Relaxed structures from a DFT study of interstitial O in amorphous InGaZnO4 of low density (5.24 g/cm³)

They can include metastable forms and reference structures, such as a clean host or a free molecule. Learned potentials proposed many of the starting structures, and made any amorphous part.

A periodic cell (Ga24In24O97Zn24), relaxed in r2SCAN:
169
Lattice="13.4954 0 0 0 13.4954 0 0 0 13.4954" pbc="T T T"
Zn 11.719 1.689 0.073
O 9.754 1.505 0.171
O 4.66 11.093 0.16
In 8.909 13.099 0.234
O 4.498 0.954 0.344
Ga 5.988 7.735 0.331
O 1.954 12.586 0.412
O 12.98 0.213 0.623
O 12.776 10.338 0.581
O 2.498 6.296 0.733
O 1.986 9.562 0.688
Zn 8.48 2.733 0.832
Ga 0.716 5.916 0.764
O 6.04 5.932 0.797
O 0.627 4.079 1.006
Ga 11.03 10.462 1.026
O 10.602 12.226 1.037
In 5.799 12.503 1.133
Zn 2.181 2.918 1.186
Zn 8.9 8.332 1.195
Zn 3.018 11.08 1.226
Zn 0.361 9.086 1.546
O 4.618 8.027 1.565
O 3.777 3.708 1.724
Zn 1.046 0.021 1.895
In 4.196 5.729 1.855
O 13.38 7.102 1.882
O 7.812 12.426 1.853
O 11.835 2.068 2.092
O 10.193 7.491 2.338
In 11.628 13.448 2.339
Zn 13.096 3.459 2.45
In 4.495 1.903 2.468
O 2.094 1.481 2.627
Zn 11.619 6.346 2.633
O 8.801 3.148 2.656
O 8.45 9.36 2.937
O 11.201 10.177 2.924
O 6.053 10.815 2.885
O 5.075 13.484 2.859
O 11.476 4.478 2.984
Zn 4.851 9.261 3.011
O 6.035 3.128 3.147
Ga 7.887 11.08 3.11
O 3.389 10.772 3.249
O 13.285 12.519 3.185
Ga 10.473 2.678 3.261
O 10.142 0.765 3.528
O 0.416 9.527 3.51
Ga 10.076 8.832 3.591
Ga 12.721 10.873 3.809
O 4.395 5.832 3.861
Zn 0.538 7.477 3.888
Ga 7.597 2.814 4.006
In 4.877 11.966 4.227
O 0.345 3.53 4.264
O 2.296 7.833 4.346
Zn 2.186 9.783 4.423
O 12.486 6.557 4.532
O 8.942 11.768 4.479
In 1.831 2.226 4.581
Ga 8.948 0.097 4.736
O 3.877 2.563 4.735
In 5.188 4.231 4.814
O 5.089 8.644 4.911
In 12.104 4.419 5.036
O 7.667 1.329 5.091
O 10.492 3.075 5.089
O 10.292 8.391 5.343
O 7.199 4.001 5.433
In 3.82 7.05 5.464
O 12.233 11.071 5.569
O 6.375 11.176 5.634
Zn 10.397 11.573 5.885
O 4.361 12.979 5.996
Ga 6.256 9.395 6.056
Zn 4.227 1.41 6.245
O 2.122 10.656 6.246
O 2.081 1.033 6.269
In 11.892 7.301 6.394
O 9.894 13.45 6.378
O 4.652 5.39 6.54
Zn 10.484 1.844 6.606
Zn 2.525 12.581 6.777
O 7.55 8.406 6.928
O 0.009 8.476 6.894
Ga 9.317 8.787 6.864
O 12.062 5.244 6.951
O 12.279 2.259 7.107
In 0.098 10.652 7.12
In 7.343 2.947 7.17
O 3.036 7.832 7.272
O 9.689 10.503 7.364
In 5.722 12.027 7.428
O 5.434 2.084 7.58
In 0.556 1.291 7.702
O 1.046 3.422 7.782
O 5.48 9.8 7.8
Ga 12.759 3.872 7.933
O 10.511 7.792 7.896
In 3.388 9.827 7.864
O 0.843 12.626 7.863
O 8.967 2.037 8.029
Ga 1.338 7.801 7.962
Zn 8.819 13.476 8.047
Ga 5.168 5.348 8.292
O 3.757 11.914 8.376
O 6.971 13.161 8.528
O 6.891 4.589 8.573
Zn 6.581 8.418 8.766
O 12.423 10.922 8.805
Zn 2.005 4.598 8.873
O 0.952 6.299 8.903
O 1.604 9.42 8.949
Ga 10.613 10.827 8.941
O 5.405 6.948 9.182
O 10.024 12.524 9.241
O 3.868 4.481 9.281
In 5.638 1.223 9.445
O 13.383 1.041 9.655
O 12.233 3.788 9.684
Ga 10.49 7.871 9.729
O 8.722 7.08 9.892
In 0.131 12.426 9.913
Ga 7.836 5.327 10.009
Zn 8.93 2.374 10.062
Ga 3.66 12.139 10.234
O 9.293 4.287 10.287
O 7.824 8.204 10.275
O 10.189 9.584 10.282
Zn 10.977 5.042 10.359
Ga 12.18 2.1 10.504
O 11.748 6.769 10.456
O 10.484 1.409 10.697
O 7.198 1.778 10.669
O 5.189 13.059 10.701
Ga 1.85 9.662 10.804
O 3.599 10.348 10.759
O 2.261 13.169 10.781
O 1.726 4.305 10.941
In 0.409 6.52 10.871
Ga 10.45 13.059 10.944
Ga 3.559 3.834 11.038
Zn 5.178 6.621 11.041
O 4.324 2.144 11.063
O 6.815 10.514 11.194
Zn 7.044 12.42 11.201
O 0.69 10.935 11.304
O 6.932 5.714 11.519
O 12.157 12.686 11.47
O 1.746 7.991 11.565
In 8.613 9.748 11.845
O 9.065 12.171 11.814
Zn 5.147 10.129 12.044
O 4.469 4.994 12.121
O 12.562 2.735 12.197
O 4.857 8.086 12.319
In 5.946 1.621 12.415
Ga 0.641 3.673 12.395
In 2.858 0.572 12.553
O 13.483 5.544 12.587
O 1.919 2.377 12.867
Ga 6.168 4.767 12.888
In 13.491 11.956 13.018
O 6.922 13.371 12.993
In 3.019 8.076 13.346
O 6.893 3.189 13.406
O 7.523 8.518 13.431
O 9.92 9.518 13.463

A periodic cell (Ga24In24O97Zn24), relaxed in HSE06:
169
Lattice="13.4954 0 0 0 13.4954 0 0 0 13.4954" pbc="T T T"
Zn 11.734 1.712 0.071
O 9.764 1.507 0.183
O 4.666 11.118 0.189
In 8.921 13.112 0.245
O 4.506 0.956 0.328
Ga 5.985 7.71 0.332
O 1.922 12.565 0.442
O 12.756 10.331 0.541
O 12.957 0.203 0.623
Ga 0.744 5.899 0.747
O 2.521 6.295 0.745
O 2.006 9.546 0.724
Zn 8.494 2.756 0.821
O 6.021 5.908 0.788
O 0.631 4.081 1.006
Ga 11.021 10.457 1.023
O 10.587 12.213 1.065
In 5.814 12.516 1.139
Zn 2.17 2.899 1.21
Zn 8.9 8.309 1.198
Zn 3.02 11.079 1.244
Zn 0.348 9.1 1.527
O 4.64 8.02 1.573
O 3.775 3.689 1.723
O 13.389 7.092 1.846
O 7.817 12.407 1.837
Zn 1.023 0.02 1.913
In 4.202 5.701 1.857
O 11.844 2.07 2.096
In 11.616 13.457 2.33
O 10.175 7.458 2.351
In 4.504 1.906 2.467
Zn 13.111 3.455 2.459
Zn 11.633 6.345 2.609
O 2.078 1.472 2.662
O 8.808 3.159 2.653
O 5.067 13.489 2.847
O 8.457 9.357 2.929
O 11.206 10.137 2.911
O 6.061 10.824 2.901
O 11.492 4.482 2.974
Zn 4.87 9.262 3.019
O 6.029 3.133 3.147
Ga 7.892 11.075 3.103
O 13.246 12.511 3.182
Ga 10.481 2.686 3.254
O 3.403 10.774 3.276
O 10.147 0.774 3.518
O 0.411 9.535 3.493
Ga 10.07 8.808 3.589
Ga 12.704 10.864 3.803
O 4.347 5.807 3.857
Zn 0.539 7.482 3.851
Ga 7.595 2.818 3.993
In 4.88 11.98 4.22
O 0.357 3.53 4.278
O 2.279 7.838 4.37
Zn 2.175 9.786 4.421
O 12.491 6.571 4.53
O 8.936 11.772 4.47
In 1.846 2.238 4.598
Ga 8.951 0.099 4.713
O 3.883 2.575 4.751
In 5.188 4.238 4.808
O 5.101 8.605 4.907
O 7.666 1.321 5.04
In 12.119 4.439 5.012
O 10.53 3.086 5.075
O 10.289 8.377 5.341
O 7.191 3.992 5.426
In 3.804 7.046 5.456
O 12.226 11.061 5.563
O 6.34 11.163 5.631
Zn 10.388 11.579 5.887
O 4.342 12.98 5.986
Ga 6.239 9.388 6.05
O 2.071 1.053 6.283
Zn 4.242 1.415 6.257
O 2.085 10.659 6.257
In 11.896 7.301 6.388
O 9.893 13.459 6.355
O 4.683 5.422 6.518
Zn 10.486 1.852 6.59
Zn 2.506 12.588 6.781
O 12.074 5.247 6.926
O 7.549 8.428 6.924
Ga 9.32 8.776 6.859
O 13.47 8.481 6.963
O 12.274 2.239 7.134
In 0.072 10.665 7.12
In 7.335 2.984 7.179
O 3.001 7.832 7.262
O 9.716 10.482 7.362
In 5.688 12.014 7.409
O 5.453 2.097 7.589
In 0.561 1.312 7.715
O 1.026 3.443 7.789
In 3.361 9.824 7.838
O 5.446 9.789 7.78
Ga 12.738 3.867 7.918
O 10.501 7.766 7.891
O 0.822 12.639 7.865
O 8.953 2.058 8.004
Ga 1.328 7.807 8
Zn 8.815 13.487 8.021
Ga 5.155 5.364 8.278
O 3.746 11.895 8.372
O 6.958 13.169 8.426
O 6.885 4.614 8.571
Zn 6.562 8.41 8.744
O 12.414 10.939 8.807
Zn 1.946 4.601 8.949
Ga 10.605 10.836 8.948
O 0.939 6.343 8.999
O 1.632 9.417 8.981
O 3.852 4.498 9.237
O 5.394 6.951 9.184
O 9.996 12.522 9.243
In 5.702 1.199 9.426
O 13.406 1.049 9.664
O 12.211 3.79 9.666
Ga 10.458 7.878 9.716
O 8.697 7.1 9.882
In 0.121 12.441 9.906
Zn 8.948 2.386 10.048
Ga 7.831 5.341 10.006
Ga 3.691 12.151 10.231
O 9.283 4.305 10.289
O 7.827 8.202 10.252
O 10.173 9.584 10.279
Zn 10.983 5.029 10.391
Ga 12.196 2.109 10.497
O 11.692 6.796 10.51
O 10.505 1.417 10.676
O 7.251 1.705 10.667
O 5.246 13.031 10.651
Ga 1.867 9.709 10.826
O 3.608 10.378 10.801
O 2.314 13.181 10.808
O 1.794 4.134 10.929
In 0.311 6.678 10.915
Ga 10.444 13.077 10.934
O 4.424 2.145 11.013
Ga 3.629 3.802 10.972
Zn 5.173 6.622 11.044
Zn 7.075 12.424 11.249
O 6.836 10.52 11.266
O 0.701 10.984 11.301
O 6.94 5.728 11.518
O 12.15 12.69 11.453
O 1.7 8.059 11.62
O 9.082 12.206 11.835
In 8.606 9.71 11.86
O 4.491 4.971 12.082
Zn 5.147 10.14 12.076
O 12.568 2.758 12.183
O 4.842 8.082 12.336
In 5.962 1.614 12.399
Ga 0.69 3.628 12.368
O 0.086 5.528 12.543
In 2.845 0.523 12.608
O 1.859 2.277 12.938
Ga 6.174 4.761 12.87
In 13.462 11.968 13.012
O 6.931 13.392 13.023
O 6.911 3.188 13.368
In 3.026 8.074 13.376
O 7.534 8.454 13.42
O 9.912 9.506 13.465

A periodic cell (Ga24In24O97Zn24, charge -1, net moment 1 μB), relaxed in r2SCAN:
169
Lattice="13.4954 0 0 0 13.4954 0 0 0 13.4954" pbc="T T T"
Zn 11.822 1.683 0.118
O 9.887 1.514 0.258
O 4.592 11.248 0.251
In 8.913 13.185 0.307
O 4.454 1.075 0.394
Ga 5.949 7.792 0.378
O 1.946 12.573 0.4
O 12.768 10.318 0.543
O 2.553 6.247 0.618
O 12.982 0.174 0.655
Ga 0.751 5.907 0.701
O 5.937 5.963 0.709
O 1.99 9.566 0.722
Zn 8.642 2.809 0.829
O 0.638 4.08 0.965
Ga 11.029 10.485 1.011
O 10.586 12.235 1.076
In 5.802 12.632 1.138
Zn 2.212 2.88 1.168
Zn 8.923 8.308 1.165
Zn 2.979 11.105 1.307
Zn 0.345 9.086 1.543
O 4.576 8.046 1.59
Zn 1.059 0.017 1.888
In 4.181 5.722 1.88
O 13.432 7.08 1.852
O 7.797 12.417 1.866
O 3.551 3.768 2.093
O 11.93 2.048 2.18
O 10.25 7.49 2.287
In 11.645 13.431 2.371
In 4.443 1.915 2.536
Zn 13.155 3.488 2.463
Zn 11.659 6.332 2.627
O 2.091 1.435 2.672
O 8.844 3.153 2.688
O 5.077 0.013 2.901
O 8.479 9.356 2.9
O 11.241 10.181 2.9
O 6.051 10.785 2.902
O 11.51 4.471 2.991
Zn 4.818 9.262 3.042
O 6.037 3.139 3.093
Ga 7.879 11.067 3.118
O 13.307 12.491 3.199
Ga 10.515 2.663 3.288
O 3.365 10.776 3.288
O 10.147 0.762 3.534
Ga 10.115 8.838 3.532
O 0.426 9.489 3.513
Ga 12.749 10.85 3.822
O 4.58 5.915 3.862
Zn 0.581 7.438 3.867
Ga 7.585 2.796 3.98
In 4.884 11.963 4.229
O 0.402 3.587 4.282
O 2.336 7.79 4.332
O 12.522 6.54 4.518
Zn 2.186 9.746 4.453
O 8.984 11.762 4.457
In 1.85 2.237 4.59
Ga 8.947 0.089 4.735
O 3.906 2.532 4.771
In 5.182 4.224 4.808
O 5.038 8.682 4.942
O 7.646 1.304 5.062
O 10.522 3.077 5.111
In 12.134 4.409 5.056
O 10.376 8.409 5.27
O 7.176 3.945 5.435
In 3.848 7.024 5.491
O 12.258 11.047 5.581
O 6.419 11.226 5.594
Zn 10.45 11.629 5.879
Ga 6.262 9.446 6.019
O 4.309 12.939 6.002
O 2.064 1.054 6.298
Zn 4.196 1.368 6.282
O 2.1 10.621 6.258
In 11.932 7.313 6.37
O 9.91 13.481 6.375
O 4.605 5.334 6.565
Zn 10.488 1.877 6.654
O 7.644 8.451 6.74
Ga 9.404 8.879 6.753
Zn 2.488 12.554 6.795
O 0.054 8.457 6.893
O 12.08 5.274 6.959
O 12.304 2.323 7.106
In 7.28 2.86 7.167
In 0.097 10.624 7.162
O 3.012 7.757 7.302
O 9.667 10.584 7.332
In 5.695 11.986 7.424
O 5.376 2.037 7.617
In 0.566 1.338 7.74
O 5.495 9.819 7.723
O 10.617 7.982 7.844
In 3.421 9.758 7.823
O 1.057 3.475 7.916
O 0.802 12.638 7.866
O 8.944 2.026 8.048
Ga 12.769 3.923 7.978
Ga 1.328 7.768 8.016
Zn 8.827 13.454 8.051
Ga 5.15 5.351 8.331
O 3.703 11.854 8.363
O 6.958 13.182 8.427
O 6.811 4.46 8.574
Zn 7.023 8.202 8.584
O 12.382 10.908 8.823
O 1.619 9.412 8.947
O 0.865 6.329 9.033
O 5.538 7.021 8.992
Ga 10.567 10.789 8.953
Zn 1.97 4.644 9.091
O 9.996 12.496 9.281
O 3.88 4.565 9.417
O 8.588 6.928 9.365
In 5.579 1.097 9.452
Ga 10.198 7.784 9.631
O 13.333 1.063 9.661
O 12.153 3.825 9.7
Ga 7.804 5.339 9.89
In 0.091 12.444 9.915
Zn 8.818 2.33 10.113
O 9.993 9.528 10.226
Ga 3.602 12.086 10.207
O 9.145 4.22 10.425
Zn 10.821 4.995 10.381
O 7.206 8.826 10.443
Ga 12.133 2.13 10.514
O 11.499 6.774 10.486
O 5.172 12.897 10.648
O 10.444 1.428 10.681
O 7.15 1.541 10.729
Ga 1.798 9.672 10.802
O 3.546 10.324 10.826
O 2.196 13.096 10.781
O 4.192 1.874 10.945
In 0.101 6.729 10.911
Zn 5.798 7.453 10.859
Ga 3.644 3.659 11.045
O 1.842 4.133 11.046
Ga 10.439 13.09 10.964
O 0.598 10.907 11.283
Zn 7.063 12.732 11.34
O 6.776 5.818 11.354
O 12.145 12.719 11.49
O 1.595 8.033 11.611
O 6.78 10.831 11.658
In 8.559 9.836 11.882
O 9.051 12.287 11.882
O 12.54 2.757 12.2
Zn 5.04 10.292 12.15
Ga 0.66 3.625 12.408
O 4.842 8.216 12.363
In 2.895 0.54 12.515
In 5.868 1.93 12.502
O 4.743 3.938 12.474
O 13.494 5.541 12.535
Ga 6.299 4.846 12.813
O 1.775 2.201 12.972
In 0.009 11.955 13.011
O 6.921 0.168 13.134
O 7.262 3.356 13.234
In 2.98 8.091 13.317
O 7.543 8.401 13.406
O 9.899 9.552 13.458

A periodic cell (Ga24In24O97Zn24, charge -1, net moment 1 μB), relaxed in HSE06:
169
Lattice="13.4954 0 0 0 13.4954 0 0 0 13.4954" pbc="T T T"
Zn 11.812 1.7 0.108
O 9.876 1.509 0.27
O 4.593 11.284 0.264
In 8.909 13.187 0.291
O 4.466 1.071 0.376
Ga 5.962 7.765 0.38
O 1.92 12.578 0.408
O 12.761 10.338 0.529
O 12.949 0.169 0.645
O 2.56 6.257 0.646
Ga 0.763 5.903 0.697
O 5.916 5.94 0.705
O 2.016 9.553 0.739
Zn 8.649 2.822 0.845
O 0.643 4.082 0.964
Ga 11.027 10.485 1.013
O 10.55 12.221 1.109
In 5.794 12.68 1.113
Zn 2.202 2.863 1.18
Zn 8.936 8.281 1.164
Zn 2.98 11.114 1.308
Zn 0.346 9.108 1.526
O 4.605 8.042 1.595
O 13.437 7.082 1.834
O 7.774 12.418 1.826
Zn 1.03 0.021 1.891
In 4.187 5.705 1.884
O 3.587 3.746 2.036
O 11.923 2.055 2.17
O 10.228 7.458 2.314
In 11.624 13.444 2.354
In 4.463 1.93 2.54
Zn 13.164 3.478 2.468
Zn 11.671 6.336 2.619
O 2.071 1.441 2.684
O 8.854 3.172 2.705
O 5.07 0.026 2.887
O 8.496 9.373 2.873
O 11.251 10.147 2.89
O 6.063 10.791 2.931
O 11.531 4.477 2.989
Zn 4.837 9.268 3.048
O 6.036 3.153 3.12
Ga 7.884 11.078 3.085
O 13.266 12.499 3.19
Ga 10.525 2.675 3.293
O 3.383 10.789 3.305
O 10.161 0.777 3.538
Ga 10.107 8.825 3.532
O 0.429 9.512 3.498
Zn 0.579 7.461 3.842
Ga 12.736 10.855 3.812
O 4.515 5.881 3.869
Ga 7.59 2.814 3.99
In 4.897 11.984 4.222
O 0.412 3.575 4.29
O 2.321 7.805 4.357
Zn 2.186 9.76 4.449
O 8.971 11.776 4.435
O 12.531 6.555 4.525
In 1.856 2.231 4.597
Ga 8.949 0.098 4.718
O 3.9 2.546 4.775
In 5.183 4.23 4.824
O 5.056 8.644 4.937
O 7.647 1.303 5.025
In 12.158 4.429 5.038
O 10.564 3.092 5.108
O 10.372 8.4 5.27
O 7.17 3.945 5.451
In 3.833 7.026 5.488
O 12.251 11.055 5.57
O 6.389 11.226 5.608
Zn 10.43 11.628 5.873
Ga 6.246 9.448 6.013
O 4.3 12.943 5.997
O 2.052 1.064 6.304
Zn 4.207 1.374 6.284
O 2.07 10.624 6.27
In 11.934 7.309 6.373
O 9.901 13.484 6.36
Zn 10.489 1.88 6.641
O 4.611 5.353 6.561
O 7.637 8.466 6.731
Ga 9.402 8.854 6.754
Zn 2.48 12.556 6.797
O 12.109 5.268 6.94
O 0.018 8.467 6.952
O 12.302 2.293 7.133
In 7.274 2.898 7.196
In 0.071 10.639 7.151
O 2.984 7.769 7.286
O 9.697 10.552 7.328
In 5.672 11.981 7.424
O 5.389 2.049 7.623
O 5.465 9.812 7.71
In 0.568 1.339 7.75
O 10.588 7.922 7.836
In 3.398 9.76 7.809
O 1.044 3.471 7.928
O 0.79 12.643 7.869
O 8.936 2.042 8.031
Ga 12.758 3.905 7.967
Ga 1.321 7.78 8.039
Zn 8.82 13.465 8.034
Ga 5.135 5.348 8.331
O 3.696 11.84 8.363
O 6.946 13.192 8.368
Zn 6.977 8.156 8.543
O 6.817 4.503 8.568
O 12.379 10.918 8.819
O 5.494 7.017 9.004
O 1.648 9.404 8.977
Ga 10.566 10.791 8.955
Zn 1.946 4.645 9.113
O 0.875 6.355 9.079
O 9.976 12.489 9.275
In 5.617 1.091 9.443
O 3.871 4.542 9.397
O 8.567 6.951 9.399
Ga 10.194 7.782 9.631
O 13.353 1.058 9.67
O 12.138 3.813 9.684
Ga 7.81 5.345 9.905
In 0.093 12.443 9.909
Zn 8.84 2.356 10.106
O 9.991 9.525 10.225
Ga 3.629 12.086 10.209
O 9.163 4.248 10.428
Zn 10.851 4.999 10.408
O 7.243 8.764 10.431
Ga 12.144 2.126 10.505
O 11.502 6.794 10.506
O 5.231 12.863 10.582
O 10.457 1.425 10.67
O 7.133 1.662 10.698
Ga 1.815 9.691 10.823
O 2.235 13.09 10.802
O 4.203 1.837 10.929
In 0.095 6.776 10.936
Zn 5.774 7.415 10.869
O 3.555 10.341 10.863
Ga 10.437 13.091 10.947
Ga 3.659 3.618 11.011
O 1.862 4.086 11.047
O 0.612 10.931 11.281
O 6.775 5.803 11.364
Zn 7.044 12.643 11.385
O 12.142 12.711 11.469
O 1.584 8.063 11.647
O 6.806 10.768 11.731
In 8.576 9.808 11.903
O 9.063 12.295 11.883
O 12.546 2.767 12.188
Zn 5.045 10.286 12.188
Ga 0.675 3.611 12.405
O 4.761 3.913 12.427
O 4.842 8.2 12.377
In 2.889 0.538 12.531
In 5.877 1.933 12.472
O 0.037 5.544 12.522
Ga 6.297 4.825 12.815
O 1.759 2.178 12.986
In 13.492 11.969 13
O 6.926 0.183 13.105
O 7.25 3.347 13.265
In 2.993 8.083 13.338
O 7.566 8.329 13.395
O 9.915 9.531 13.46

A periodic cell (Ga24In24O97Zn24, charge -2), relaxed in r2SCAN:
169
Lattice="13.4954 0 0 0 13.4954 0 0 0 13.4954" pbc="T T T"
Zn 11.809 1.72 0.121
O 9.883 1.522 0.309
In 8.904 13.19 0.327
O 4.339 1.284 0.361
Ga 5.917 7.739 0.391
O 12.686 10.224 0.511
O 1.745 12.478 0.515
O 2.559 6.213 0.608
O 12.897 0.178 0.655
Ga 0.767 5.838 0.681
O 5.87 5.909 0.698
Zn 8.6 2.815 0.818
O 1.988 9.516 0.779
O 0.711 4.006 0.922
Zn 2.336 2.749 1.048
Ga 10.955 10.429 1.014
O 10.598 12.201 1.01
In 5.935 12.313 1.023
Zn 8.888 8.255 1.198
Zn 2.925 11.099 1.319
Zn 0.313 9.059 1.533
O 4.56 8.017 1.604
O 13.454 7.031 1.835
Zn 0.943 0.03 1.942
In 4.15 5.632 1.873
O 7.871 12.384 1.927
O 3.518 3.69 2.126
O 11.956 2.042 2.201
O 10.244 7.467 2.312
Zn 13.235 3.445 2.443
In 11.568 13.427 2.35
In 4.523 1.849 2.487
Zn 11.682 6.33 2.605
O 2.079 1.372 2.672
O 8.861 3.205 2.673
O 6.034 10.726 2.733
O 5.099 13.402 2.709
O 11.184 10.157 2.912
O 11.583 4.47 2.953
O 8.428 9.29 2.975
O 6.055 3.14 3.065
Zn 4.799 9.202 3.068
Ga 7.868 11.022 3.158
O 13.205 12.479 3.217
Ga 10.534 2.695 3.259
O 3.36 10.733 3.276
O 10.097 0.794 3.493
O 0.396 9.486 3.505
Ga 10.087 8.799 3.569
Ga 12.695 10.827 3.83
O 4.5 5.867 3.86
Zn 0.593 7.435 3.851
Ga 7.603 2.801 3.957
In 4.887 11.958 4.12
O 0.459 3.588 4.274
O 2.331 7.814 4.36
O 12.529 6.56 4.519
Zn 2.15 9.763 4.469
O 8.998 11.748 4.473
In 1.909 2.225 4.555
Ga 8.937 0.084 4.708
O 3.963 2.481 4.751
In 5.185 4.206 4.801
O 5.101 8.6 4.919
O 7.63 1.295 5.013
In 12.191 4.424 5.023
O 10.57 3.101 5.082
O 10.358 8.378 5.308
O 7.19 3.953 5.409
O 6.418 11.166 5.448
In 3.841 7.015 5.502
O 12.245 11.012 5.602
Zn 10.45 11.637 5.903
O 4.318 12.929 5.905
Ga 6.282 9.407 6.01
O 9.939 0.014 6.331
O 2.091 1.062 6.302
Zn 4.245 1.352 6.288
O 2.086 10.643 6.265
In 11.942 7.317 6.388
Zn 10.505 1.906 6.623
O 4.631 5.348 6.561
O 7.651 8.488 6.834
Ga 9.418 8.877 6.808
Zn 2.494 12.573 6.775
O 12.105 5.272 6.938
O 0.064 8.462 6.912
O 12.32 2.31 7.12
In 7.287 2.916 7.175
In 0.09 10.632 7.191
O 3.025 7.797 7.312
In 5.711 12.002 7.298
O 9.685 10.592 7.357
O 5.398 2.073 7.607
O 5.476 9.887 7.652
In 0.597 1.35 7.752
O 1.067 3.49 7.916
O 10.653 7.996 7.886
In 3.423 9.804 7.856
O 0.807 12.648 7.885
Zn 8.874 0.006 8.018
O 8.972 2.075 8.019
Ga 12.776 3.922 7.968
Ga 1.346 7.79 8.036
O 6.989 13.251 8.193
Ga 5.171 5.423 8.335
O 3.73 11.927 8.323
O 6.834 4.523 8.56
Zn 7.069 8.36 8.741
O 12.378 10.918 8.856
O 5.566 7.09 8.986
O 1.612 9.45 8.958
Ga 10.555 10.809 8.998
Zn 1.969 4.659 9.109
O 0.886 6.354 9.06
O 10.007 12.539 9.258
In 5.726 1.05 9.409
O 3.885 4.606 9.387
O 8.599 7.004 9.421
O 13.374 1.077 9.685
O 12.157 3.844 9.688
Ga 10.207 7.837 9.682
Ga 7.811 5.411 9.886
In 0.108 12.455 9.937
Zn 8.84 2.388 10.11
Ga 3.708 12.109 10.182
O 9.93 9.571 10.262
O 9.156 4.279 10.409
Zn 10.841 5.032 10.378
Ga 12.154 2.151 10.507
O 11.517 6.812 10.519
O 6.931 9.16 10.509
O 5.392 12.738 10.52
O 10.463 1.468 10.666
O 7.219 1.563 10.732
O 3.612 10.314 10.739
O 4.338 1.837 10.821
Ga 1.838 9.722 10.814
O 2.318 13.07 10.833
Ga 3.698 3.576 10.945
In 0.109 6.769 10.935
Zn 5.819 7.557 10.862
Ga 10.403 13.136 10.949
O 1.883 4.005 11.02
O 6.746 5.868 11.331
O 0.631 10.946 11.321
O 12.104 12.703 11.465
O 1.607 8.078 11.615
Zn 7.042 12.688 11.552
O 9.003 12.371 11.86
In 8.33 9.778 11.952
Zn 5.073 10.339 12.123
O 12.534 2.777 12.198
Ga 0.72 3.517 12.397
O 4.727 3.939 12.407
O 4.825 8.267 12.404
In 5.845 1.953 12.479
O 0.056 5.504 12.5
In 2.901 0.264 12.718
O 6.784 11.02 12.687
Ga 6.274 4.857 12.76
O 1.718 2.005 12.943
In 13.36 11.93 13.04
O 7.262 3.39 13.193
O 6.906 0.291 13.268
In 2.971 8.067 13.335
O 7.559 8.166 13.391
O 9.776 9.542 13.488
O 4.258 11.63 13.486
